Relaxed structures: P42/n Nb3Si(100) on P63/mmc Na3Sb(10-11)

2 cells of Nb3Si(100) on 2 of Na3Sb(10-11), with [001] along [1-210]; the film is strained by +2.7% and +2.0% in the plane and −2.3% along its normal. The learned potential PET-MAD placed the film on the substrate, for up to three pairs of terminations. DFT then relaxed up to 6 Å on each side of the interface, with the rest of the substrate held and the rest of the film rigid, and the same atoms of each slab alone.

The slab of P63/mmc Na3Sb(10-11) alone (72 Na and 24 Sb atoms), relaxed in r2SCAN+rVV10:
96
Lattice="5.2981 0 0 0 20.969 0 0 0 38.4" pbc="T T F"
Na 2.653 4.581 7.566
Na 0.004 15.066 7.566
Na 5.296 7.626 7.664
Na 2.647 18.111 7.664
Na 0 0.197 7.901
Na 2.649 10.682 7.901
Sb 2.647 1.788 8.638
Sb 5.296 12.273 8.638
Sb 2.648 7.417 9.115
Sb 5.297 17.902 9.115
Na 5.296 2.711 9.825
Na 2.647 13.195 9.825
Na 0.008 9.645 10.116
Na 2.657 20.129 10.116
Na 2.646 4.611 10.753
Na 5.295 15.096 10.753
Na 5.293 6.674 11.194
Na 2.644 17.159 11.194
Na 2.651 1.814 11.976
Na 2.649 8.781 11.966
Na 0.002 12.298 11.976
Na 0 19.265 11.966
Sb 0 3.902 12.672
Sb 2.649 14.387 12.672
Sb 0 9.479 13.36
Sb 2.649 19.964 13.36
Na 0 1.073 14.049
Na 2.649 4.572 14.048
Na 2.649 11.558 14.049
Na 0 15.056 14.048
Na 0 6.65 14.737
Na 2.649 17.135 14.737
Na 2.649 8.739 15.421
Na 0 19.224 15.421
Na 2.649 0.334 16.11
Na 0 3.832 16.109
Na 0 10.818 16.11
Na 2.649 14.316 16.109
Sb 2.649 5.91 16.798
Sb 0 16.395 16.798
Sb 0 1.003 17.486
Sb 2.649 11.487 17.486
Na 2.649 3.081 18.175
Na 0 6.58 18.173
Na 0 13.566 18.175
Na 2.649 17.064 18.173
Na 2.649 8.658 18.863
Na 0 19.143 18.863
Na 2.649 0.263 19.547
Na 0 10.747 19.547
Na 0 2.341 20.236
Na 2.649 5.84 20.234
Na 2.649 12.826 20.236
Na 0 16.324 20.234
Sb 0 7.918 20.924
Sb 2.649 18.403 20.924
Sb 2.649 3.011 21.611
Sb 0 13.495 21.611
Na 0 5.089 22.301
Na 2.649 8.588 22.299
Na 2.649 15.574 22.301
Na 0 19.072 22.299
Na 2.649 0.182 22.988
Na 0 10.666 22.988
Na 0 2.271 23.672
Na 2.649 12.755 23.672
Na 2.649 4.349 24.362
Na 0 7.848 24.36
Na 0 14.834 24.362
Na 2.649 18.332 24.36
Sb 2.649 9.926 25.049
Sb 0 20.411 25.049
Sb 0 5.019 25.737
Sb 2.649 15.503 25.737
Na 2.649 0.197 26.431
Na 2.658 7.099 26.444
Na 5.297 10.689 26.428
Na 0.002 17.585 26.443
Na 5.295 2.269 27.281
Na 2.653 12.756 27.287
Na 2.644 4.303 27.665
Na 0.004 14.792 27.666
Na 2.64 9.748 28.295
Na 0.002 20.234 28.301
Na 0 6.242 28.583
Na 2.65 16.729 28.581
Sb 2.644 1.5 29.295
Sb 0.004 11.985 29.295
Sb 2.649 7.127 29.777
Sb 0.001 17.611 29.777
Na 0.001 8.734 30.516
Na 2.648 19.22 30.517
Na 5.293 1.268 30.778
Na 2.653 11.748 30.779
Na 0.002 14.802 30.848
Na 2.651 4.319 30.85

The strained slab of P42/n Nb3Si(100) alone (72 Nb and 24 Si atoms), relaxed in r2SCAN+rVV10:
96
Lattice="5.2981 0 0 0 20.969 0 0 0 26.88" pbc="T T F"
Nb 4.125 8.174 6.534
Nb 4.123 18.658 6.535
Nb 1.25 5.882 6.575
Nb 1.247 16.365 6.574
Si 2.418 10.166 6.902
Si 2.417 20.65 6.905
Nb 5.051 0.104 7.022
Nb 5.051 10.589 7.021
Si 2.8 3.958 7.388
Si 2.8 14.443 7.388
Nb 0.128 3.419 7.57
Nb 0.128 13.903 7.57
Nb 1.367 7.966 7.938
Nb 1.367 18.45 7.938
Nb 3.982 6.202 8.152
Nb 3.982 16.686 8.153
Nb 2.392 1.681 8.536
Nb 2.392 12.165 8.535
Nb 3.899 9.305 9.106
Nb 3.899 19.789 9.107
Si 5 1.47 9.175
Si 4.999 11.954 9.175
Nb 1.28 5.069 9.3
Nb 1.28 15.553 9.3
Nb 3.794 3.738 10.018
Nb 3.794 14.223 10.018
Si 0.041 7.367 10.098
Si 0.041 17.852 10.098
Nb 1.146 10.066 10.195
Nb 1.147 20.55 10.195
Nb 2.656 7.183 10.671
Nb 2.656 17.667 10.671
Nb 1.042 2.704 11.132
Nb 1.042 13.188 11.131
Nb 3.672 0.8 11.31
Nb 3.671 11.284 11.31
Si 2.382 4.885 11.867
Nb 5.052 5.51 11.927
Si 2.382 15.369 11.867
Nb 5.052 15.994 11.927
Nb 5.059 8.568 12.33
Nb 5.059 19.053 12.33
Si 2.383 9.196 12.388
Si 2.383 19.68 12.388
Nb 3.672 2.809 12.957
Nb 3.672 13.293 12.957
Nb 1.036 0.893 13.102
Nb 1.036 11.378 13.102
Nb 2.673 6.902 13.591
Nb 2.673 17.387 13.591
Nb 1.13 4.04 14.05
Nb 1.13 14.524 14.05
Si 0.063 6.724 14.177
Si 0.063 17.209 14.177
Nb 3.787 10.311 14.259
Nb 3.787 20.795 14.259
Nb 1.296 9.013 14.984
Nb 1.296 19.497 14.984
Si 5.023 2.111 15.064
Si 5.023 12.595 15.064
Nb 3.953 4.797 15.19
Nb 3.953 15.282 15.19
Nb 2.431 1.924 15.703
Nb 2.431 12.409 15.703
Nb 4.015 7.985 16.104
Nb 4.015 18.47 16.104
Nb 1.418 5.954 16.262
Nb 1.418 16.438 16.262
Nb 5.27 0.283 16.979
Si 2.609 10.131 16.96
Nb 5.27 10.768 16.979
Si 2.609 20.616 16.96
Nb 0.05 3.306 17.361
Si 2.742 3.924 17.356
Nb 0.05 13.79 17.361
Si 2.742 14.408 17.356
Nb 1.367 7.938 17.878
Nb 1.367 18.423 17.878
Nb 4.037 6.151 17.999
Nb 4.037 16.636 17.999
Nb 2.523 1.71 18.653
Nb 2.523 12.194 18.653
Nb 3.983 9.193 18.975
Nb 3.983 19.677 18.975
Nb 1.393 5.106 19.174
Nb 1.393 15.591 19.174
Si 5.136 1.51 19.36
Si 5.136 11.994 19.36
Nb 4.015 4.187 19.727
Nb 1.342 9.757 19.663
Nb 4.015 14.672 19.727
Nb 1.342 20.241 19.663
Si 0.079 7.215 20.203
Si 0.079 17.7 20.203
Nb 2.715 7.093 20.38
Nb 2.715 17.578 20.38

The interface (72 Na, 72 Nb, 24 Sb and 24 Si atoms), relaxed in r2SCAN+rVV10:
192
Lattice="5.2981 0 0 0 20.969 0 0 0 51.84" pbc="T T F"
Na 5.296 3.069 6.556
Na 2.647 13.554 6.556
Na 5.295 7.26 6.999
Na 2.646 17.744 6.999
Na 2.643 10.279 7.082
Na 5.292 20.763 7.082
Sb 2.643 1.788 7.69
Sb 5.293 12.272 7.69
Sb 2.647 7.512 8.454
Sb 5.296 17.996 8.454
Na 0.002 9.605 9.317
Na 2.651 20.089 9.317
Na 2.644 4.526 9.386
Na 5.293 15.011 9.386
Na 5.293 2.035 9.49
Na 2.644 12.52 9.49
Na 5.292 6.627 10.438
Na 2.643 17.111 10.438
Na 2.648 8.664 11.281
Na 5.297 19.148 11.281
Na 2.648 1.954 11.388
Na 5.297 12.439 11.388
Sb 0 3.902 11.902
Sb 2.649 14.387 11.902
Sb 0 9.479 12.59
Sb 2.649 19.964 12.59
Na 0 1.073 13.279
Na 2.649 4.572 13.277
Na 2.649 11.558 13.279
Na 0 15.056 13.277
Na 0 6.65 13.967
Na 2.649 17.135 13.967
Na 2.649 8.739 14.651
Na 0 19.224 14.651
Na 2.649 0.334 15.34
Na 0 3.832 15.339
Na 0 10.818 15.34
Na 2.649 14.316 15.339
Sb 2.649 5.91 16.028
Sb 0 16.395 16.028
Sb 0 1.003 16.715
Sb 2.649 11.487 16.715
Na 2.649 3.081 17.405
Na 0 6.58 17.403
Na 0 13.566 17.405
Na 2.649 17.064 17.403
Na 2.649 8.658 18.092
Na 0 19.143 18.092
Na 2.649 0.263 18.777
Na 0 10.747 18.777
Na 0 2.341 19.466
Na 2.649 5.84 19.464
Na 2.649 12.826 19.466
Na 0 16.324 19.464
Sb 0 7.918 20.154
Sb 2.649 18.403 20.154
Sb 2.649 3.011 20.841
Sb 0 13.495 20.841
Na 0 5.089 21.53
Na 2.649 8.588 21.529
Na 2.649 15.574 21.53
Na 0 19.072 21.529
Na 2.649 0.182 22.218
Na 0 10.666 22.218
Na 0 2.271 22.902
Na 2.649 12.755 22.902
Na 2.649 4.349 23.591
Na 0 7.848 23.59
Na 0 14.834 23.591
Na 2.649 18.332 23.59
Sb 2.649 9.926 24.279
Sb 0 20.411 24.279
Sb 0 5.019 24.967
Sb 2.649 15.503 24.967
Na 2.456 7.085 25.571
Na 5.191 10.529 25.714
Na 2.745 20.96 25.745
Na 0.364 17.724 25.79
Na 5.247 2.245 26.189
Na 2.648 12.626 26.189
Na 0.078 14.593 26.919
Na 2.547 4.3 27.231
Na 4.941 6.777 27.365
Na 3.173 16.902 27.665
Na 0.473 20.683 27.805
Na 2.037 9.99 27.919
Sb 3.157 1.484 28.454
Sb 4.589 11.845 28.481
Sb 2.15 6.971 28.956
Sb 0.85 17.988 29.059
Na 4.31 8.987 29.612
Na 3.491 19.568 29.596
Na 0.641 2.426 29.758
Na 1.62 13.138 29.807
Na 4.752 5.487 30.263
Na 4.569 15.72 30.331
Nb 3.353 1.601 31.416
Nb 3.954 11.976 31.4
Nb 1.282 9.725 31.524
Nb 0.948 20.077 31.461
Nb 2.173 7.237 31.853
Nb 1.936 17.607 31.878
Si 4.822 7.777 32.126
Si 4.551 18.183 32.191
Si 5.062 3.425 32.35
Si 5.224 13.937 32.414
Nb 2.406 4.044 32.501
Nb 2.513 14.519 32.576
Nb 3.604 20.454 32.84
Nb 3.758 9.961 32.91
Nb 0.982 1.214 33.096
Nb 1.139 11.724 33.127
Nb 4.754 5.68 33.55
Nb 4.764 16.138 33.608
Si 2.055 5.982 34.131
Nb 1.016 8.614 34.144
Nb 0.923 19.062 34.105
Si 2.05 16.457 34.18
Nb 3.59 2.366 34.26
Nb 3.696 12.84 34.267
Si 2.371 0.06 35.042
Nb 0.838 3.664 34.96
Nb 0.892 14.151 35.013
Nb 3.565 7.857 35.108
Si 2.459 10.559 35.076
Nb 3.533 18.352 35.108
Nb 4.988 0.271 35.604
Nb 5.075 10.762 35.642
Nb 3.392 4.731 36.086
Nb 3.405 15.211 36.111
Nb 0.754 6.621 36.281
Nb 0.745 17.117 36.3
Si 4.741 2.547 36.831
Si 4.741 13.032 36.831
Nb 2.113 1.923 36.89
Nb 2.113 12.407 36.89
Nb 2.12 9.348 37.293
Nb 2.12 19.833 37.293
Si 4.742 8.721 37.352
Si 4.742 19.205 37.352
Nb 0.733 4.623 37.921
Nb 0.734 15.108 37.921
Nb 3.395 6.539 38.065
Nb 3.395 17.023 38.065
Nb 5.032 0.53 38.555
Nb 5.032 11.014 38.555
Nb 3.489 3.393 39.013
Nb 3.489 13.877 39.013
Si 2.422 0.708 39.14
Si 2.422 11.192 39.14
Nb 0.848 7.606 39.222
Nb 0.848 18.09 39.222
Nb 3.655 8.904 39.947
Nb 3.655 19.389 39.947
Si 2.085 5.321 40.027
Si 2.085 15.806 40.027
Nb 1.014 2.635 40.153
Nb 1.014 13.119 40.153
Nb 4.79 5.508 40.667
Nb 4.79 15.993 40.667
Nb 1.076 9.931 41.067
Nb 1.076 20.416 41.067
Nb 3.778 1.478 41.225
Nb 3.778 11.963 41.225
Nb 2.331 7.149 41.942
Si 4.968 7.785 41.923
Nb 2.331 17.633 41.942
Si 4.968 18.27 41.923
Si 5.101 3.508 42.319
Nb 2.41 4.127 42.324
Si 5.101 13.993 42.319
Nb 2.41 14.611 42.324
Nb 3.726 9.978 42.841
Nb 3.726 20.463 42.841
Nb 1.098 1.281 42.962
Nb 1.098 11.766 42.962
Nb 4.882 5.723 43.616
Nb 4.882 16.207 43.616
Nb 1.044 8.724 43.939
Nb 1.044 19.209 43.939
Nb 3.752 2.326 44.137
Nb 3.752 12.81 44.137
Si 2.197 5.923 44.323
Si 2.197 16.407 44.323
Nb 3.701 8.16 44.627
Nb 3.701 18.645 44.627
Nb 1.076 3.245 44.69
Nb 1.076 13.729 44.69
Si 2.438 0.217 45.166
Si 2.438 10.701 45.166
Nb 5.074 0.339 45.343
Nb 5.074 10.823 45.343

The slab of P63/mmc Na3Sb(10-11) alone (72 Na and 24 Sb atoms), relaxed in r2SCAN+rVV10:
96
Lattice="5.2981 0 0 0 20.969 0 0 0 38.4" pbc="T T F"
Na 5.296 3.069 7.325
Na 2.647 13.554 7.325
Na 5.295 7.26 7.768
Na 2.646 17.744 7.768
Na 2.643 10.279 7.851
Na 5.292 20.763 7.851
Sb 2.643 1.788 8.458
Sb 5.293 12.272 8.458
Sb 2.647 7.512 9.223
Sb 5.296 17.996 9.223
Na 0.002 9.605 10.085
Na 2.651 20.089 10.085
Na 2.644 4.526 10.154
Na 5.293 15.011 10.154
Na 5.293 2.035 10.259
Na 2.644 12.52 10.259
Na 5.292 6.627 11.207
Na 2.643 17.111 11.207
Na 2.648 8.664 12.05
Na 5.297 19.148 12.05
Na 2.648 1.954 12.156
Na 5.297 12.439 12.156
Sb 0 3.902 12.671
Sb 2.649 14.387 12.671
Sb 0 9.479 13.359
Sb 2.649 19.964 13.359
Na 0 1.073 14.048
Na 2.649 4.572 14.046
Na 2.649 11.558 14.048
Na 0 15.056 14.046
Na 0 6.65 14.736
Na 2.649 17.135 14.736
Na 2.649 8.739 15.42
Na 0 19.224 15.42
Na 2.649 0.334 16.109
Na 0 3.832 16.108
Na 0 10.818 16.109
Na 2.649 14.316 16.108
Sb 2.649 5.91 16.797
Sb 0 16.395 16.797
Sb 0 1.003 17.484
Sb 2.649 11.487 17.484
Na 2.649 3.081 18.174
Na 0 6.58 18.172
Na 0 13.566 18.174
Na 2.649 17.064 18.172
Na 2.649 8.658 18.861
Na 0 19.143 18.861
Na 2.649 0.263 19.546
Na 0 10.747 19.546
Na 0 2.341 20.235
Na 2.649 5.84 20.233
Na 2.649 12.826 20.235
Na 0 16.324 20.233
Sb 0 7.918 20.922
Sb 2.649 18.403 20.922
Sb 2.649 3.011 21.61
Sb 0 13.495 21.61
Na 0 5.089 22.299
Na 2.649 8.588 22.297
Na 2.649 15.574 22.299
Na 0 19.072 22.297
Na 2.649 0.182 22.987
Na 0 10.666 22.987
Na 0 2.271 23.671
Na 2.649 12.755 23.671
Na 2.649 4.349 24.36
Na 0 7.848 24.359
Na 0 14.834 24.36
Na 2.649 18.332 24.359
Sb 2.649 9.926 25.048
Sb 0 20.411 25.048
Sb 0 5.019 25.735
Sb 2.649 15.503 25.735
Na 2.647 6.948 26.259
Na 2.649 0.133 26.44
Na 0 10.819 26.352
Na 5.296 17.639 26.465
Na 0 2.253 27.251
Na 2.643 12.808 27.257
Na 5.296 14.873 27.682
Na 5.294 6.828 28.162
Na 2.643 4.322 28.273
Na 2.656 9.77 28.255
Na -0.001 20.291 28.4
Na 2.645 16.746 28.581
Sb 2.649 1.359 29.248
Sb 5.289 12.03 29.251
Sb 5.295 17.574 29.755
Sb 2.646 7.187 29.937
Na 5.293 9.136 30.509
Na 2.646 19.265 30.506
Na 0 1.579 30.726
Na 2.639 11.933 30.718
Na 5.281 14.843 30.876
Na 5.295 5.841 31.112

The interface (72 Na, 72 Nb, 24 Sb and 24 Si atoms), relaxed in r2SCAN+rVV10:
192
Lattice="5.2981 0 0 0 20.969 0 0 0 51.84" pbc="T T F"
Na 5.296 3.069 6.654
Na 2.647 13.554 6.654
Na 5.295 7.26 7.097
Na 2.646 17.744 7.097
Na 2.643 10.279 7.179
Na 5.292 20.763 7.179
Sb 2.643 1.788 7.787
Sb 5.293 12.272 7.787
Sb 2.647 7.512 8.552
Sb 5.296 17.996 8.552
Na 0.002 9.605 9.414
Na 2.651 20.089 9.414
Na 2.644 4.526 9.483
Na 5.293 15.011 9.483
Na 5.293 2.035 9.588
Na 2.644 12.52 9.588
Na 5.292 6.627 10.536
Na 2.643 17.111 10.536
Na 2.648 8.664 11.379
Na 5.297 19.148 11.379
Na 2.648 1.954 11.485
Na 5.297 12.439 11.485
Sb 0 3.902 12
Sb 2.649 14.387 12
Sb 0 9.479 12.687
Sb 2.649 19.964 12.687
Na 0 1.073 13.377
Na 2.649 4.572 13.375
Na 2.649 11.558 13.377
Na 0 15.056 13.375
Na 0 6.65 14.064
Na 2.649 17.135 14.064
Na 2.649 8.739 14.748
Na 0 19.224 14.748
Na 2.649 0.334 15.438
Na 0 3.832 15.436
Na 0 10.818 15.438
Na 2.649 14.316 15.436
Sb 2.649 5.91 16.125
Sb 0 16.395 16.125
Sb 0 1.003 16.813
Sb 2.649 11.487 16.813
Na 2.649 3.081 17.502
Na 0 6.58 17.5
Na 0 13.566 17.502
Na 2.649 17.064 17.5
Na 2.649 8.658 18.19
Na 0 19.143 18.19
Na 2.649 0.263 18.874
Na 0 10.747 18.874
Na 0 2.341 19.563
Na 2.649 5.84 19.562
Na 2.649 12.826 19.563
Na 0 16.324 19.562
Sb 0 7.918 20.251
Sb 2.649 18.403 20.251
Sb 2.649 3.011 20.939
Sb 0 13.495 20.939
Na 0 5.089 21.628
Na 2.649 8.588 21.626
Na 2.649 15.574 21.628
Na 0 19.072 21.626
Na 2.649 0.182 22.315
Na 0 10.666 22.315
Na 0 2.271 23
Na 2.649 12.755 23
Na 2.649 4.349 23.689
Na 0 7.848 23.687
Na 0 14.834 23.689
Na 2.649 18.332 23.687
Sb 2.649 9.926 24.377
Sb 0 20.411 24.377
Sb 0 5.019 25.064
Sb 2.649 15.503 25.064
Na 2.672 7.058 25.819
Na 5.214 10.798 25.776
Na 0.169 17.666 25.883
Na 2.705 20.832 26.004
Na 2.642 12.75 26.218
Na 0.012 1.984 26.429
Na 2.669 3.966 26.907
Na 0.08 14.572 27.114
Na 2.477 9.873 27.519
Na 2.947 16.332 27.734
Na 0.043 6.221 28.069
Na 0.34 20.484 28.648
Sb 3.108 1.404 28.819
Sb 3.695 12.203 28.968
Sb 0.463 17.211 29.04
Na 5.112 9.255 29.148
Na 3.194 18.779 29.31
Sb 2.556 7.529 29.43
Na 0.68 2.704 29.927
Na 1.091 13.363 30.001
Na 3.267 4.724 30.167
Na 3.6 15.476 30.345
Nb 2.45 10.039 31.179
Nb 2.305 20.693 31.324
Si 4.953 20.57 31.631
Si 5.061 10.115 31.732
Nb 3.662 2.076 31.919
Nb 1.163 6.721 31.921
Nb 3.813 12.557 31.919
Nb 1.058 17.261 31.928
Si 5.24 4.226 32.43
Nb 3.735 7.875 32.467
Si 0.048 14.662 32.522
Nb 3.699 18.402 32.564
Nb 1.028 1.484 32.894
Nb 1.142 11.963 32.866
Nb 2.547 4.464 33.126
Nb 2.635 14.94 33.157
Nb 1.054 8.88 33.705
Nb 1.023 19.386 33.717
Nb 3.692 0.26 33.889
Nb 3.711 10.72 33.883
Nb 5.042 6.089 34.41
Si 2.376 6.714 34.359
Nb 5.029 16.56 34.423
Si 2.351 17.193 34.37
Nb 5.101 3.074 34.827
Si 2.457 2.436 34.856
Si 2.478 12.906 34.868
Nb 5.12 13.521 34.871
Nb 3.694 8.751 35.482
Nb 3.674 19.233 35.493
Nb 1.078 0.262 35.647
Nb 1.093 10.732 35.653
Nb 2.673 4.727 36.069
Nb 2.68 15.197 36.081
Nb 1.153 7.565 36.568
Nb 1.153 18.05 36.568
Si 0.086 4.881 36.695
Si 0.086 15.365 36.695
Nb 3.81 1.294 36.777
Nb 3.81 11.779 36.777
Nb 1.318 2.592 37.502
Nb 1.318 13.077 37.502
Si 5.046 9.494 37.582
Si 5.046 19.979 37.582
Nb 3.975 6.808 37.708
Nb 3.975 17.292 37.708
Nb 2.437 9.665 38.169
Nb 2.437 20.15 38.169
Nb 4.07 3.66 38.651
Nb 4.07 14.144 38.651
Nb 1.433 5.584 38.802
Nb 1.433 16.068 38.802
Nb 0.051 0.857 39.429
Si 2.722 1.479 39.37
Nb 0.051 11.341 39.429
Si 2.722 11.964 39.37
Nb 0.053 8.281 39.837
Nb 0.053 18.766 39.837
Si 2.728 7.652 39.895
Si 2.728 18.137 39.895
Nb 1.437 3.559 40.46
Nb 1.437 14.044 40.46
Nb 4.063 5.46 40.647
Nb 4.063 15.944 40.647
Nb 2.461 9.953 41.068
Nb 2.461 20.438 41.068
Nb 3.969 2.331 41.564
Si 5.073 10.136 41.649
Nb 3.969 12.815 41.564
Si 5.073 20.621 41.649
Nb 1.307 6.526 41.765
Nb 1.307 17.01 41.765
Nb 3.819 7.856 42.459
Nb 3.819 18.341 42.459
Nb 1.208 1.594 42.648
Si 0.098 4.234 42.586
Nb 1.208 12.078 42.648
Si 0.098 14.719 42.586
Nb 2.704 4.462 43.234
Nb 2.704 14.946 43.234
Nb 1.121 8.988 43.609
Nb 1.121 19.472 43.609
Nb 3.762 0.285 43.786
Nb 3.762 10.77 43.786
Nb 4.995 6.2 44.198
Nb 4.995 16.684 44.198
Si 2.328 6.73 44.416
Si 2.328 17.214 44.416
Nb 0.047 2.851 44.729
Nb 0.047 13.335 44.729
Si 2.663 2.458 44.872
Si 2.663 12.943 44.872
Nb 3.854 8.718 45.171
Nb 3.854 19.203 45.171
Nb 1.054 0.421 45.258
Nb 1.054 10.905 45.258

The strained slab of P42/n Nb3Si(100) alone (72 Nb and 24 Si atoms), relaxed in r2SCAN+rVV10:
96
Lattice="5.2981 0 0 0 20.969 0 0 0 26.88" pbc="T T F"
Nb 2.386 9.868 6.519
Nb 2.387 20.352 6.519
Si 4.994 10.088 6.664
Si 4.995 20.572 6.664
Nb 1.125 6.751 7.188
Nb 1.124 17.237 7.188
Nb 3.787 2.057 7.276
Nb 3.787 12.542 7.276
Si 0.071 4.205 7.517
Si 0.07 14.69 7.517
Nb 3.755 7.886 7.684
Nb 3.754 18.37 7.684
Nb 1.122 1.498 7.91
Nb 1.122 11.983 7.909
Nb 2.666 4.515 8.207
Nb 2.666 14.999 8.207
Nb 1.079 8.907 8.842
Nb 1.079 19.392 8.843
Nb 3.751 0.225 9.022
Nb 3.751 10.71 9.023
Nb 5.091 6.073 9.523
Si 2.404 6.703 9.539
Nb 5.091 16.558 9.523
Si 2.404 17.188 9.539
Si 2.5 2.437 9.915
Nb 5.119 3.061 9.935
Si 2.5 12.922 9.915
Nb 5.119 13.546 9.935
Nb 3.698 8.764 10.628
Nb 3.698 19.248 10.628
Nb 1.097 0.283 10.782
Nb 1.097 10.768 10.781
Nb 2.703 4.686 11.205
Nb 2.703 15.171 11.205
Nb 1.171 7.576 11.69
Nb 1.171 18.061 11.69
Si 0.104 4.891 11.817
Si 0.104 15.376 11.817
Nb 3.828 1.305 11.899
Nb 3.828 11.79 11.899
Nb 1.337 2.603 12.623
Nb 1.337 13.088 12.623
Si 5.065 9.505 12.703
Si 5.065 19.989 12.703
Nb 3.994 6.818 12.829
Nb 3.994 17.303 12.829
Nb 2.456 9.676 13.29
Nb 2.456 20.16 13.29
Nb 4.088 3.671 13.772
Nb 4.088 14.155 13.772
Nb 1.451 5.594 13.923
Nb 1.451 16.079 13.923
Si 2.741 1.49 14.492
Si 2.741 11.975 14.492
Nb 0.069 0.867 14.551
Nb 0.069 11.352 14.551
Si 2.747 7.663 15.016
Nb 0.071 8.292 14.958
Si 2.747 18.147 15.016
Nb 0.071 18.776 14.958
Nb 1.455 3.57 15.582
Nb 1.455 14.055 15.582
Nb 4.081 5.47 15.768
Nb 4.081 15.955 15.768
Nb 2.479 9.964 16.19
Nb 2.479 20.448 16.19
Nb 3.987 2.341 16.686
Nb 3.987 12.826 16.686
Si 5.091 10.147 16.77
Si 5.091 20.631 16.77
Nb 1.325 6.536 16.887
Nb 1.325 17.021 16.887
Nb 3.838 7.867 17.581
Nb 3.838 18.352 17.581
Si 0.117 4.245 17.707
Si 0.117 14.729 17.707
Nb 1.227 1.605 17.77
Nb 1.227 12.089 17.77
Nb 2.723 4.472 18.355
Nb 2.723 14.957 18.355
Nb 1.139 8.999 18.73
Nb 1.139 19.483 18.73
Nb 3.78 0.296 18.908
Nb 3.78 10.781 18.908
Nb 5.013 6.21 19.32
Nb 5.013 16.695 19.32
Si 2.346 6.74 19.538
Si 2.346 17.225 19.538
Nb 0.066 2.861 19.85
Nb 0.066 13.346 19.85
Si 2.681 2.469 19.993
Si 2.681 12.953 19.993
Nb 3.872 8.729 20.293
Nb 3.872 19.214 20.293
Nb 1.073 0.431 20.379
Nb 1.073 10.916 20.379
